Relaxed surfaces of Bi3Po4 (R-3m)

Miller indices refer to the conventional cell with roughly a = 4.7 Å, c = 39.7 Å. A slab's termination, or an adsorbate's site, needn't be the most stable one. Unless it was free, the lattice is the bulk crystal's, which may come from another functional.

A (0001) slab (Bi3Po4), relaxed in r2SCAN+rVV10:
7
Lattice="4.677 0 0 -2.3385 4.0504 0 0 0 25.4419" pbc="T T F"
Po 0 0 7.221
Bi 0 2.7 8.803
Po 2.339 1.35 10.91
Bi 0 0 12.721
Po 0 2.7 14.532
Bi 2.339 1.35 16.639
Po 0 0 18.221
